Relaxed structures: R-3m CuAlO2(01-12) on P63/mmc MoSe2(0001)

4 cells of CuAlO2(01-12) on 7 of MoSe2(0001), with [2-1-10] along [1-100]; the film is strained by +1.1% and −1.5% in the plane and +0.4% along its normal. The learned potential PET-MAD placed the film on the substrate, for up to three pairs of terminations. DFT then relaxed up to 6 Å on each side of the interface, with the rest of the substrate held and the rest of the film rigid, and the same atoms of each slab alone.

The interface (32 Al, 32 Cu, 28 Mo, 64 O and 56 Se atoms), relaxed in r2SCAN+rVV10:
212
Lattice="0 5.733 0 -11.5849 -2.8665 0 0 0 57.6" pbc="T T F"
Se -9.925 -1.911 7.177
Se -11.58 0.955 7.177
Se -8.27 0.955 7.177
Se -4.96 0.955 7.177
Se -1.65 0.955 7.177
Se -6.615 3.822 7.177
Se -3.305 3.822 7.177
Mo -11.582 -0.956 8.832
Mo -8.272 -0.956 8.832
Mo -4.962 -0.956 8.832
Mo -9.927 1.91 8.832
Mo -6.617 1.91 8.832
Mo -3.307 1.91 8.832
Mo -1.652 4.777 8.832
Se -9.928 -1.912 10.481
Se -11.583 0.954 10.481
Se -8.273 0.954 10.481
Se -4.963 0.954 10.481
Se -1.653 0.954 10.481
Se -6.617 3.821 10.481
Se -3.308 3.821 10.481
Se -8.275 -0.956 13.766
Se -4.965 -0.956 13.766
Se -9.93 1.911 13.766
Se -6.62 1.911 13.766
Se -3.31 1.911 13.766
Se 0 1.911 13.766
Se -1.655 4.777 13.766
Mo -9.93 -1.911 15.425
Mo -8.275 0.955 15.425
Mo -4.965 0.956 15.425
Mo -1.655 0.956 15.425
Mo -6.62 3.822 15.425
Mo -3.31 3.822 15.425
Mo 0 3.822 15.425
Se -8.275 -0.956 17.084
Se -4.965 -0.956 17.084
Se -9.93 1.911 17.084
Se -6.62 1.911 17.084
Se -3.31 1.911 17.084
Se 0 1.911 17.084
Se -1.655 4.777 17.084
Se -9.93 -1.911 20.328
Se -8.275 0.955 20.328
Se -4.965 0.956 20.328
Se -1.655 0.956 20.328
Se -6.62 3.822 20.328
Se -3.31 3.822 20.328
Se 0 3.822 20.328
Mo -8.275 -0.956 21.988
Mo -4.965 -0.956 21.988
Mo -9.93 1.911 21.988
Mo -6.62 1.911 21.988
Mo -3.31 1.911 21.988
Mo 0 1.911 21.988
Mo -1.655 4.777 21.988
Se -9.93 -1.911 23.647
Se -8.275 0.955 23.647
Se -4.965 0.956 23.647
Se -1.655 0.956 23.647
Se -6.62 3.822 23.647
Se -3.31 3.822 23.647
Se 0 3.822 23.647
Se -8.274 -0.956 26.874
Se -4.965 -0.957 26.877
Se -9.931 1.911 26.874
Se -6.618 1.915 26.869
Se -3.313 1.913 26.88
Se -0.005 1.911 26.873
Se -1.652 4.78 26.874
Mo -9.939 -1.912 28.527
Mo -11.582 0.95 28.531
Mo -8.271 0.963 28.526
Mo -4.975 0.953 28.53
Mo -1.654 0.958 28.536
Mo -6.616 3.818 28.534
Mo -3.308 3.827 28.532
Se -4.963 -0.954 30.208
Se -8.284 -0.949 30.153
Se -9.926 1.91 30.197
Se -6.616 1.911 30.192
Se -3.328 1.913 30.18
Se -0.002 1.91 30.205
Se -1.641 4.781 30.168
O -8.02 0.461 32.836
O -2.229 0.454 32.832
O -8.022 3.319 32.827
O -2.229 3.326 32.828
Cu -6.251 0.46 33.32
Cu -0.459 0.457 33.316
Cu -6.252 3.321 33.316
Cu -0.46 3.324 33.319
Al -8.974 -0.977 33.403
Al -8.993 1.89 33.386
Al -3.193 1.89 33.384
Al -3.19 4.756 33.402
O -10.25 -2.406 33.776
O -10.25 0.453 33.776
O -4.458 0.456 33.775
O -4.458 3.324 33.775
O -8.689 -0.977 35.216
O -8.693 1.89 35.208
O -2.898 1.89 35.207
O -2.898 4.756 35.215
Al -9.836 -2.411 35.685
Cu -6.922 -0.977 35.72
Al -9.836 0.457 35.685
Al -4.043 0.458 35.684
Cu -6.925 1.889 35.714
Cu -1.131 1.89 35.715
Al -4.043 3.322 35.684
Cu -1.131 4.756 35.718
O -10.953 -0.976 36.214
O -5.159 -0.976 36.214
O -10.953 1.89 36.214
O -5.161 1.89 36.213
O -9.344 0.456 37.526
O -3.552 0.456 37.526
O -9.344 3.322 37.526
O -3.552 3.321 37.526
Al -10.47 -0.976 38.06
Al -4.678 -0.976 38.06
Cu -7.573 0.455 38.058
Cu -1.781 0.455 38.058
Al -10.47 1.89 38.06
Al -4.678 1.89 38.06
Cu -7.573 3.322 38.058
Cu -1.781 3.322 38.058
O -5.813 0.466 38.592
O -0.02 0.466 38.592
O -5.813 3.332 38.592
O -0.02 3.332 38.592
O -10.008 -0.984 39.898
O -4.216 -0.984 39.898
O -10.008 1.883 39.898
O -4.216 1.883 39.898
Al -11.143 -2.41 40.428
Cu -8.246 -0.978 40.426
Al -11.143 0.457 40.428
Al -5.351 0.457 40.428
Cu -8.246 1.888 40.426
Cu -2.454 1.888 40.426
Al -5.351 3.323 40.428
Cu -2.454 4.755 40.426
O -6.486 -0.968 40.96
O -6.486 1.899 40.96
O -0.693 1.899 40.96
O -0.693 4.765 40.96
O -10.681 -2.417 42.265
O -10.681 0.45 42.265
O -4.889 0.45 42.265
O -4.889 3.316 42.265
Al -6.023 -0.976 42.796
Cu -8.919 0.455 42.794
Cu -3.126 0.455 42.794
Al -6.023 1.89 42.796
Al -0.231 1.89 42.796
Cu -8.919 3.322 42.794
Cu -3.126 3.322 42.794
Al -0.231 4.757 42.796
O -7.158 0.466 43.328
O -1.366 0.466 43.328
O -7.158 3.332 43.328
O -1.366 3.332 43.328
O -11.354 -0.984 44.633
O -5.561 -0.984 44.633
O -11.354 1.883 44.633
O -5.561 1.883 44.633
Cu -9.591 -0.978 45.161
Al -6.696 0.457 45.164
Al -0.904 0.457 45.164
Cu -9.591 1.888 45.161
Cu -3.799 1.888 45.161
Al -6.696 3.323 45.164
Al -0.904 3.323 45.164
Cu -3.799 4.755 45.161
O -7.823 -0.976 45.693
O -7.823 1.891 45.693
O -2.03 1.891 45.693
O -2.03 4.757 45.693
O -6.221 0.456 47.006
O -0.428 0.456 47.006
O -6.221 3.323 47.006
O -0.428 3.323 47.006
Cu -10.252 -2.412 47.506
Al -7.337 -0.976 47.541
Cu -10.252 0.454 47.506
Cu -4.46 0.454 47.506
Al -7.337 1.89 47.541
Al -1.545 1.89 47.541
Cu -4.46 3.321 47.506
Al -1.545 4.757 47.541
O -8.484 0.457 48.008
O -2.692 0.457 48.008
O -8.484 3.323 48.008
O -2.692 3.323 48.008
O -6.927 -0.978 49.451
O -6.927 1.889 49.451
O -1.135 1.889 49.451
O -1.135 4.755 49.451
Al -8.207 0.457 49.835
Al -2.415 0.457 49.835
Al -8.207 3.324 49.835
Al -2.415 3.324 49.835
Cu -10.917 -0.98 49.905
Cu -5.124 -0.98 49.905
Cu -10.917 1.887 49.905
Cu -5.124 1.887 49.905
O -9.149 -0.977 50.427
O -9.149 1.89 50.427
O -3.357 1.89 50.427
O -3.357 4.756 50.427

The strained slab of R-3m CuAlO2(01-12) alone (32 Al, 32 Cu and 64 O atoms), relaxed in r2SCAN+rVV10:
128
Lattice="0 5.733 0 -11.5849 -2.8665 0 0 0 30.72" pbc="T T F"
O -8.045 0.455 6.547
O -2.253 0.455 6.547
O -8.046 3.322 6.547
O -2.253 3.322 6.546
Al -8.985 -0.978 7.142
Cu -6.282 0.455 7.084
Cu -0.49 0.455 7.084
Al -8.984 1.888 7.142
Al -3.192 1.889 7.142
Cu -6.282 3.322 7.084
Cu -0.49 3.322 7.084
Al -3.192 4.755 7.142
O -10.269 -2.411 7.522
O -10.269 0.456 7.522
O -4.476 0.456 7.522
O -4.477 3.322 7.522
O -8.705 -0.978 8.958
O -8.705 1.889 8.958
O -2.912 1.889 8.958
O -2.912 4.756 8.958
Al -9.854 -2.411 9.428
Al -9.854 0.456 9.428
Al -4.062 0.456 9.428
Al -4.062 3.322 9.428
Cu -6.938 -0.977 9.467
Cu -6.938 1.889 9.467
Cu -1.145 1.889 9.466
Cu -1.145 4.756 9.467
O -10.967 -0.977 9.963
O -5.175 -0.977 9.963
O -10.967 1.889 9.963
O -5.175 1.889 9.963
O -9.358 0.455 11.272
O -3.566 0.455 11.272
O -9.358 3.322 11.272
O -3.566 3.322 11.272
Al -10.485 -0.976 11.807
Al -4.692 -0.976 11.807
Cu -7.588 0.455 11.805
Cu -1.796 0.455 11.805
Al -10.485 1.89 11.807
Al -4.692 1.89 11.807
Cu -7.588 3.322 11.805
Cu -1.796 3.322 11.805
O -5.827 0.466 12.339
O -0.035 0.466 12.339
O -5.827 3.332 12.339
O -0.035 3.332 12.339
O -10.023 -0.983 13.644
O -4.231 -0.984 13.644
O -10.023 1.883 13.644
O -4.231 1.883 13.644
Al -11.158 -2.41 14.175
Cu -8.261 -0.978 14.173
Al -11.158 0.457 14.175
Al -5.365 0.457 14.175
Cu -8.261 1.888 14.173
Cu -2.468 1.888 14.173
Al -5.365 3.324 14.175
Cu -2.468 4.755 14.173
O -6.5 -0.967 14.707
O -6.5 1.899 14.707
O -0.708 1.899 14.707
O -0.708 4.766 14.707
O -10.696 -2.417 16.012
O -10.696 0.45 16.012
O -4.903 0.45 16.012
O -4.903 3.316 16.012
Al -6.038 -0.976 16.543
Cu -8.934 0.455 16.54
Cu -3.141 0.455 16.54
Al -6.038 1.89 16.543
Al -0.246 1.89 16.543
Cu -8.934 3.322 16.54
Cu -3.141 3.322 16.54
Al -0.246 4.757 16.543
O -7.173 0.466 17.075
O -1.381 0.466 17.075
O -7.173 3.332 17.075
O -1.381 3.332 17.075
O -11.369 -0.984 18.38
O -5.576 -0.983 18.38
O -11.369 1.883 18.38
O -5.576 1.883 18.38
Cu -9.606 -0.978 18.908
Al -6.711 0.457 18.911
Al -0.918 0.457 18.911
Cu -9.606 1.888 18.908
Cu -3.814 1.888 18.908
Al -6.711 3.324 18.911
Al -0.918 3.324 18.911
Cu -3.814 4.755 18.908
O -7.837 -0.976 19.44
O -7.837 1.891 19.44
O -2.045 1.891 19.44
O -2.045 4.757 19.44
O -6.235 0.456 20.753
O -0.443 0.456 20.753
O -6.235 3.323 20.753
O -0.443 3.323 20.753
Cu -10.267 -2.412 21.253
Al -7.352 -0.976 21.288
Cu -10.267 0.454 21.253
Cu -4.474 0.454 21.253
Al -7.352 1.891 21.288
Al -1.56 1.891 21.288
Cu -4.474 3.321 21.253
Al -1.56 4.757 21.288
O -8.499 0.457 21.755
O -2.707 0.457 21.755
O -8.499 3.323 21.755
O -2.707 3.323 21.755
O -6.942 -0.978 23.198
O -6.942 1.889 23.198
O -1.149 1.889 23.198
O -1.149 4.755 23.198
Al -8.222 0.457 23.582
Al -2.43 0.457 23.582
Al -8.222 3.324 23.582
Al -2.43 3.324 23.582
Cu -10.932 -0.98 23.652
Cu -5.139 -0.98 23.652
Cu -10.932 1.887 23.652
Cu -5.139 1.887 23.652
O -9.164 -0.977 24.174
O -9.164 1.89 24.174
O -3.372 1.89 24.174
O -3.372 4.756 24.174
